Relaxed structures: amorphous Al72Zr22Hf6 oxynitride with 37% N

A learned potential made each cell by melting and quenching, and DFT then relaxed it at 0 K.

A cell of the glass, with its volume free (Al29Hf3N21O36Zr9), relaxed in r2SCAN+rVV10:
98
Lattice="10.4916 0 0 0 10.4916 0 0 0 10.4916" pbc="T T T"
N 8.422 5.33 0.175
O 9.355 8.623 0.26
O 1.831 2.133 0.532
Al 4.285 5.637 0.539
O 4.629 1.329 0.572
Zr 1.767 7.006 0.897
Zr 8.697 3.399 1.048
O 10.221 0.445 1.11
N 6.134 9.344 1.063
O 5.782 6.344 1.23
Zr 8.184 10.152 1.363
Zr 3.529 3.021 1.491
O 7.807 1.592 1.647
N 2.835 5.241 1.708
Al 7.382 5.68 1.674
Al 5.097 0.184 1.84
Al 5.405 7.911 1.928
Al 0.855 1.584 1.976
O 3.659 7.843 2.232
O 10.265 3.029 2.276
N 7.307 4.034 2.423
N 0.915 7.93 2.471
N 3.513 0.137 2.804
O 8.578 6.46 2.787
O 1.974 2.596 3.204
Al 9.733 7.788 3.167
O 4.805 2.593 3.3
N 8.731 9.373 3.272
N 6.264 0.303 3.447
O 6.335 7.773 3.41
O 0.812 0.438 3.457
Hf 7.014 2.355 3.472
Al 2.834 5.768 3.496
Zr 2.422 9.038 3.525
Al 0.438 3.613 3.873
Al 9.673 0.206 4.127
O 1.35 5.067 4.231
Al 7.055 9.234 4.182
N 4.295 5.246 4.436
Hf 4.534 0.666 4.495
O 8.669 1.62 4.461
Al 8.63 5.779 4.492
O 9.352 4.164 4.608
Al 1.849 1.449 4.672
O 2.507 7.249 4.694
Al 4.594 3.553 4.832
O 4.678 8.961 4.823
Hf 5.327 6.853 4.942
N 9.886 7.127 4.959
Al 1.043 6.437 5.314
O 0.513 2.404 5.365
N 7.092 5.906 5.517
O 3.301 2.485 5.601
N 6.226 2.909 5.552
N 2.559 10.368 5.566
O 10.112 10.055 5.673
Al 9.279 2.667 5.848
O 7.532 8.67 5.885
Al 9.31 8.497 6.073
O 5.447 0.357 6.407
Al 7.037 4.324 6.412
Zr 4.192 9.302 6.789
Al 6.524 1.622 6.905
O 8.621 3.797 7.022
O 1.445 6.1 7.037
N 4.893 7.264 6.981
O 8.266 1.323 7.113
Zr 0.985 9.968 7.23
Al 2.762 2.895 7.311
Zr 7.059 6.861 7.574
N 10.33 8.436 7.604
O 3.868 4.241 7.689
Zr 3.359 6.249 7.858
O 2.567 8.604 7.874
O 1.252 3.212 8.11
Al 0.17 6.732 8.117
N 6.561 4.882 8.159
N 8.948 6.199 8.175
O 5.686 2.125 8.433
O 3.015 1.469 8.483
Al 8.844 1.174 8.79
Al 5.266 3.829 8.834
Al 8.382 4.498 8.761
N 0.178 0.564 8.924
N 4.766 9.736 8.978
Al 4.553 1.048 9.315
Al 1.394 1.939 9.292
O 7.201 7.842 9.347
O 8.741 2.828 9.512
Al 3.313 8.713 9.527
O 7.713 0.105 9.664
Al 6.413 9.356 9.726
N 3.527 6.881 9.827
O 0.446 6.643 9.884
Al 8.899 7.017 9.945
Al 0.228 9.762 10.346
N 4.541 3.939 10.474
O 1.885 9.105 10.479

A cell of the glass, with its volume free (Al31Hf2N21O37Zr9), relaxed in r2SCAN+rVV10:
100
Lattice="10.4844 0 0 0 10.4844 0 0 0 10.4844" pbc="T T T"
O 7.982 8.918 0.098
O 4.736 8.512 0.189
O 10.387 10.229 0.201
Al 3.006 4.777 0.409
Al 3.125 9.155 0.396
Hf 4.527 1.744 0.517
O 1.111 5.191 0.632
O 0.06 2.5 0.77
O 5.809 0.188 0.999
Zr 1.411 0.917 1.177
N 2.922 3.039 1.227
Al 8.365 2.504 1.333
Al 9.013 9.717 1.266
N 6.673 3.334 1.445
Zr 1.381 7.119 1.81
O 2.962 5.811 1.986
N 2.268 9.408 2.001
N 8.214 0.69 2.077
Zr 0.776 3.922 2.239
O 9.838 8.556 2.425
Al 6.323 0.795 2.67
O 4.586 1.536 2.665
Al 3.726 3.074 2.934
N 9.283 3.321 2.917
N 0.629 1.025 3.135
N 0.095 5.792 3.097
Al 6.535 3.72 3.247
O 4.793 7.463 3.351
Zr 3.928 9.191 3.419
Al 3.845 6.03 3.506
Al 9.493 7.201 3.508
N 4.833 4.402 3.579
Hf 9.127 1.354 3.774
N 2.002 7.688 3.821
O 5.924 9.968 3.807
N 2.199 3.202 3.919
O 6.892 2.032 3.956
Zr 0.914 9.46 3.951
O 8.136 6.473 4.214
Al 1.728 1.587 4.615
Zr 9.241 4.53 4.599
N 2.607 10.451 4.717
N 7.149 4.382 5.012
O 10.128 7.868 5.118
N 9.617 10.375 5.268
Al 2.325 4.219 5.391
Al 5.305 4.701 5.356
N 3.288 5.807 5.374
Al 6.241 9.736 5.523
O 8.889 2.489 5.573
Zr 1.235 6.653 5.742
Al 6.982 2.62 5.847
N 0.557 4.697 5.827
Al 7.305 6.515 5.784
O 4.694 8.863 5.793
O 7.404 8.423 5.914
O 0.918 1.912 6.195
Al 9.085 8.897 6.172
O 6.396 0.864 6.35
O 5.634 6.241 6.279
Al 3.256 9.855 6.293
Al 4.13 7.225 6.401
Al 9.815 1.241 6.491
O 5.227 3.343 6.502
O 2.446 8.268 6.592
O 2.724 3.536 6.954
O 8.329 5.989 7.18
Al 1.037 3.337 7.44
N 3.723 0.523 7.523
O 7.515 2.908 7.637
Al 5.277 1.328 7.802
O 1.027 6.613 7.893
O 9.315 8.658 7.924
Al 8.395 4.396 8.118
N 9.469 0.943 8.238
Zr 4.167 4.258 8.226
O 3.842 7.117 8.187
Al 2.12 7.891 8.411
N 10.151 4.03 8.549
O 1.407 9.63 8.481
Al 2.406 0.67 8.681
Al 7.788 1.47 8.7
O 6.442 0.337 8.914
O 1.334 2.038 8.852
Al 10.191 9.888 8.904
O 6.375 7.859 9.036
Zr 8.301 7.18 9.081
N 5.112 2.748 9.237
O 2.391 4.702 9.164
Al 0.627 5.488 9.323
Al 10.147 2.41 9.478
O 7.495 5.136 9.475
Al 4.9 7.064 9.624
O 8.384 2.362 10.073
O 9.92 6.737 10.055
N 4.743 5.328 10.182
O 2.197 7.769 10.247
Al 6.285 9.454 10.165
N 3.071 0.434 10.389
Al 6.233 4.247 10.398

A cell of the glass, with its volume free (Al30Hf3N22O36Zr9), relaxed in r2SCAN+rVV10:
100
Lattice="10.7135 0 0 0 10.7135 0 0 0 10.7135" pbc="T T T"
N 8.457 2 0.12
Al 4.651 7.072 0.119
Al 3.524 2.908 0.401
O 5.777 8.473 0.363
Al 0.604 3.702 0.466
N 0.374 5.483 0.541
Al 9.255 5.753 0.849
Zr 4.094 10.119 1.034
O 5.217 5.803 1.198
N 3.139 7.498 1.163
N 6.167 0.181 1.288
Al 0.994 0.792 1.372
Zr 1.08 7.341 1.397
N 9.962 0.116 1.544
O 5.692 2.823 1.666
O 8.061 4.843 1.678
N 9.379 7.526 1.654
Al 9.185 1.805 1.875
N 0.276 2.578 1.895
N 2.641 0.38 2.025
N 3.058 3.724 2.096
Al 6.512 5.339 2.31
Zr 6.631 9.058 2.398
Al 9.787 9.319 2.469
Zr 3.566 5.95 2.577
Al 6.257 1.368 2.71
Al 4.582 3.241 3.005
O 1.518 6.012 2.983
O 6.922 6.921 3.031
O 0.683 8.772 2.997
Al 1.56 3.198 3.103
N 7.936 1.858 3.233
N 4.949 9.467 3.233
Al 8.618 7.2 3.34
Al 3.22 0.585 3.742
N 5.288 4.778 3.689
N 8.483 9.048 3.732
N 4.802 1.661 3.96
O 2.117 1.954 4.341
O 3.812 7.042 4.26
Al 0.617 5.878 4.481
O 9.552 6.177 4.465
O 0.943 4.123 4.641
Al 1.22 9.049 4.649
O 2.794 9.837 4.706
Al 4.3 8.691 4.836
Hf 8.336 2.176 5.139
O 1.233 7.357 5.307
O 10.217 1.72 5.37
Zr 5.122 5.849 5.45
Al 9.018 9.338 5.47
Al 1.027 2.593 5.619
O 5.817 7.885 5.592
O 0.01 9.881 5.597
O 8.343 4.096 5.895
Hf 4.858 2.243 6.028
Al 8.845 5.903 6.176
O 8.361 0.026 6.305
O 8.59 7.866 6.373
N 6.763 2.054 6.483
O 3.302 5.756 6.48
Al 2.391 7.215 6.613
O 3.63 8.481 6.676
N 5.128 4.138 6.779
O 7.056 5.931 6.821
Al 10.495 0.659 6.907
Al 6.94 7.731 6.931
Al 6.955 3.975 7.124
N 1.126 1.99 7.3
O 10.156 5.703 7.291
O 3.99 1.186 7.369
Al 7.443 0.816 7.627
O 1.56 7.541 8.096
O 9.053 1.475 8.241
O 6.19 8.633 8.233
O 10.654 10.182 8.217
Al 4.388 8.346 8.292
Zr 3.944 4.888 8.407
O 1.89 4.748 8.552
Al 1.255 3.077 8.673
O 7.32 3.572 8.826
Al 4.372 0.533 8.916
N 6.27 0.53 9.041
Zr 0.294 6.12 9.017
N 4.407 6.688 9.071
Hf 1.491 9.365 9.142
Al 8.852 2.926 9.298
N 3.641 9.629 9.427
O 10.429 3.615 9.504
Al 6.604 9.533 9.799
O 4.647 3.65 9.925
O 8.98 6.375 9.885
N 8.359 9.416 10.036
Zr 9.615 0.221 10.062
O 1.951 2.885 10.333
N 0.38 8.135 10.278
O 1.04 0.275 10.367
Zr 6.333 2.132 10.505
Al 9.265 8 10.533
O 4.175 1.295 10.558

A cell of the glass, with its volume free (Al30Hf2N22O36Zr10), relaxed in r2SCAN+rVV10:
100
Lattice="10.538 0 0 0 10.538 0 0 0 10.538" pbc="T T T"
Al 7.125 1.964 0.029
O 8.458 0.865 0.136
N 4.097 3.448 0.168
O 0.8 7.006 0.343
N 7.119 3.71 0.504
O 8.061 6.161 0.489
O 8.571 8.79 0.488
Al 0.78 5.272 0.807
O 0.487 10.117 0.759
N 5.873 8.502 0.881
Al 4.595 9.872 0.861
N 5.956 0.838 0.965
Al 5.046 6.907 1.066
O 3.403 6.298 1.248
O 3.017 8.698 1.221
Al 4.584 2.031 1.264
N 3.328 0.679 1.418
N 9.783 4.42 1.417
Zr 7.365 9.921 1.631
O 1.706 4.418 2.135
Al 0.214 0.278 2.325
Zr 7.881 4.912 2.322
Zr 3.624 4.608 2.439
O 5.901 6.034 2.385
O 0.884 1.913 2.609
O 9.044 0.126 2.713
Al 0.188 3.579 2.883
N 4.419 2.748 2.978
Zr 2.261 8.218 3.109
O 0.777 6.975 3.214
Hf 2.788 1.227 3.333
N 6.615 8.996 3.557
N 1.385 10.016 3.589
O 9.176 2.942 3.663
Al 5.959 7.308 3.658
O 4.175 7.471 3.794
Al 8.65 1.294 3.922
O 6.772 4.091 3.947
O 8.812 5.818 3.887
O 6.927 1.24 4.257
Al 5.771 2.682 4.265
O 4.182 0.269 4.499
O 3.289 4.917 4.568
N 0.522 4.32 4.855
Zr 0.08 6.451 5.022
O 9.879 0.963 5.141
O 2.451 2.254 5.093
O 6.468 6.459 5.148
Zr 6.058 10.062 5.094
Al 7.736 5.052 5.156
Al 3.577 6.53 5.165
Al 0.541 10.1 5.263
O 2.123 7.552 5.367
Al 9.94 2.912 5.501
Al 2.179 3.898 5.663
O 10.182 8.604 5.73
O 5.305 2.481 5.953
O 8.268 3.615 6.103
O 7.55 9.01 6.33
Zr 3.495 1.01 6.44
O 8.642 6.202 6.366
Al 7.174 7.304 6.531
O 4.21 6.714 6.706
N 1.727 10.43 6.677
N 4.555 9.688 6.884
Al 9.175 8.949 7.16
N 10.314 2.433 7.27
O 0.692 6.168 7.257
Zr 2.847 8.476 7.373
N 2.42 3.902 7.551
Al 5.753 2.693 7.653
Al 0.548 0.848 7.827
Al 8.651 3.082 7.767
Al 9.576 6.035 7.913
O 6.401 7.02 8.035
N 4.415 1.595 8.3
O 5.472 4.354 8.315
Al 2.035 5.543 8.317
Al 4.864 6.148 8.282
N 9.719 10.245 8.328
N 7.309 2.039 8.515
Al 5.192 10.386 8.512
Al 0.683 3.388 8.573
N 9.051 7.648 8.555
N 9.358 4.444 8.781
N 3.211 6.798 8.915
Al 8.172 0.392 8.978
O 6.81 9.784 8.956
Al 3.215 2.843 9.067
N 1.572 1.797 9.221
N 1.683 8.922 9.169
O 4.081 9.814 9.709
O 1.325 4.666 9.752
Zr 7.226 7.656 9.869
Hf 10.308 8.664 9.917
Al 5.613 4.317 10.148
O 5.559 6.095 10.13
Zr 2.175 0.14 10.282
Al 8.695 4.574 10.434
Al 2.467 7.571 10.409

A cell of the glass, with its volume free (Al31Hf2N21O37Zr9), relaxed in r2SCAN+rVV10:
100
Lattice="10.5329 0 0 0 10.5329 0 0 0 10.5329" pbc="T T T"
O 2.89 4.724 0.032
Al 4.729 3.724 0.328
Zr 9.026 10.19 0.293
N 5.431 10.052 0.478
Al 3.881 0.472 0.566
O 0.142 5.65 0.673
N 3.467 2.249 0.855
N 10.358 8.523 0.869
O 0.893 3.003 0.979
O 3.477 6.913 0.95
Al 9.767 2.381 1.194
Al 7.143 2.212 1.315
O 2.631 9.846 1.292
Zr 1.864 5.623 1.707
O 10.096 0.733 1.825
N 5.392 4.673 1.798
O 6.365 7.392 1.788
Al 4.904 6.44 1.939
Al 6.225 9.17 1.856
O 7.898 9.825 2.018
N 8.455 3.321 2.07
Al 2.198 2.586 2.233
Zr 7.618 5.218 2.228
Al 10.345 7.88 2.64
O 6.113 1.881 2.715
O 2.669 4.164 2.908
N 1.463 7.203 2.936
Zr 2.975 8.578 2.932
N 9.101 6.508 3.046
Al 9.192 10.511 3.122
O 1.582 1.516 3.399
N 5.232 9.513 3.415
N 4.201 6.886 3.578
Hf 5.076 3.712 3.656
Al 5.591 0.695 3.943
N 9.772 9.072 4.032
O 8.515 1.193 4.107
Al 8.478 3.054 4.075
O 10.141 3.717 4.135
N 6.977 4.34 4.059
O 4.315 1.874 4.387
Al 8.585 7.601 4.435
Al 5.365 8.036 4.506
O 2.476 9.636 4.56
Zr 0.016 5.41 4.899
O 6.904 7.236 4.907
Zr 2.452 1.29 5.088
Al 3.642 6.197 5.227
O 6.403 0.555 5.533
O 1.9 6.109 5.525
N 4.822 4.788 5.643
Al 6.655 5.408 5.632
Al 8.119 0.962 5.868
O 8.327 2.677 5.919
N 9.69 7.265 5.928
Al 10.337 8.988 5.871
O 2.524 3.194 6.023
O 8.39 5.113 6.121
N 4.292 7.769 6.082
Al 2.96 9.037 6.171
O 3.773 0.025 6.648
N 1.366 0.964 6.841
O 1.356 8.573 6.814
N 9.138 10.167 6.819
N 0.207 4.61 6.944
Al 5.536 0.524 7.091
Al 1.086 2.955 7.247
Al 9.032 3.707 7.156
Al 8.564 6.553 7.16
Hf 3.913 3.856 7.363
Zr 1.14 6.459 7.485
Al 5.431 7.661 7.532
N 6.769 6.41 7.585
O 4.704 1.99 7.716
Al 10.399 0.653 7.806
N 5.952 9.403 7.885
O 7.226 1.041 7.962
Al 2.971 1.078 7.994
O 9.975 2.36 7.987
O 2.948 5.594 7.979
Al 7.729 9.789 8.059
O 7.722 3.85 8.452
O 9.74 6.628 8.502
N 2.36 2.758 8.579
Al 6.751 5.247 9.042
O 4.525 7.605 9.114
Al 7.403 2.282 9.204
O 5.042 4.75 9.305
O 1.798 7.333 9.417
O 0.225 10.427 9.405
O 3.324 10.396 9.356
O 8.293 8.884 9.473
Al 4.973 9.304 9.454
Al 3.415 6.28 9.633
Al 2.181 3.104 10.272
Zr 1.486 9.114 10.274
O 6.137 2.664 10.445
Zr 9.37 6.861 10.41
N 8.492 1.631 10.524
O 7.679 5.724 10.525

A cell of the glass, with its volume free (Al29Hf3N21O36Zr9), relaxed in r2SCAN+rVV10:
98
Lattice="10.4841 0 0 0 10.4841 0 0 0 10.4841" pbc="T T T"
Al 1.781 5.732 0.001
N 6.539 0.467 0.058
Zr 5.399 6.673 0.122
N 9.496 9.812 0.14
N 1.258 1.87 0.227
Al 7.348 2.118 0.178
O 3.245 6.676 0.166
Al 0.112 8.346 0.541
Hf 8.484 5.968 0.636
N 1.821 9.149 0.662
O 9.02 1.778 0.803
N 4.044 0.996 1.202
Al 3.189 8.052 1.286
N 4.988 8.474 1.269
O 6.324 2.814 1.427
N 1.169 4.837 1.447
N 6.392 5.834 1.642
Zr 2.064 0.633 1.716
O 9.628 7.395 1.727
Al 9.107 0.179 1.771
Zr 10.369 3.336 1.802
N 8.665 4.409 1.885
Zr 5.68 10.247 2.061
Al 4.731 2.393 2.213
Al 6.919 4.192 2.409
O 0.098 0.18 2.742
N 4.146 4.03 2.651
Al 2.384 4.253 2.652
O 7.692 10.34 2.719
O 1.777 2.459 2.807
O 3.231 7.186 2.807
Hf 5.493 7.245 3.183
O 7.478 7.708 3.314
Al 9.209 7.293 3.554
N 5.012 1.318 3.713
O 2.555 10.164 3.674
N 5.477 9.163 3.958
O 10.439 3.462 4.057
Al 2.193 6.766 4.127
O 0.429 6.939 4.11
N 6.653 3.614 4.191
O 2.225 4.992 4.302
Al 7.387 9.287 4.269
Al 1.244 2.29 4.512
Al 4.144 10.292 4.507
O 9.252 8.917 4.582
Zr 4.412 4.012 4.655
O 8.649 5.895 4.711
Zr 0.746 9.762 4.659
Al 6.324 1.918 4.838
N 5.441 5.98 4.874
Al 7.103 5.102 5.143
O 2.857 2.617 5.153
Zr 10.389 5.036 5.342
O 7.269 0.545 5.369
N 2.918 7.583 5.543
N 0.609 0.983 5.625
O 7.352 8.485 6.052
Al 4.302 6.619 6.18
O 3.848 0.026 6.295
O 5.197 2.503 6.325
Al 9.16 8.522 6.506
O 0.441 8.683 6.452
Al 3.491 1.782 6.566
O 9.526 3.936 6.711
O 3.877 4.891 6.845
Al 7.116 10.084 6.794
O 7.004 4.787 6.893
Al 1.736 7.564 6.886
N 1.049 5.814 7.161
Al 0.657 1.403 7.411
O 5.105 7.653 7.386
O 9.013 7.039 7.467
Al 2.279 4.475 7.569
N 2.165 2.52 7.675
Al 4.289 9.286 7.673
O 8.613 9.843 7.726
Zr 6.917 6.677 7.883
O 5.96 10.026 8.046
Hf 5.631 3.741 8.11
O 2.667 8.374 8.144
Al 8.884 3.518 8.321
Al 10.164 6.098 8.427
O 9.807 1.995 8.507
O 0.896 0.079 8.628
O 7.289 2.848 8.999
N 5.681 5.453 9.013
O 3.718 10.321 9.1
O 4.36 2.504 9.31
Al 2.145 9.557 9.322
O 2.283 4.472 9.361
N 9.115 4.975 9.41
Al 2.469 2.686 9.523
Zr 7.67 9.514 9.558
N 7.266 7.53 9.801
Al 10.329 0.945 9.882
O 0.485 6.957 9.863
Al 4.797 0.882 9.98
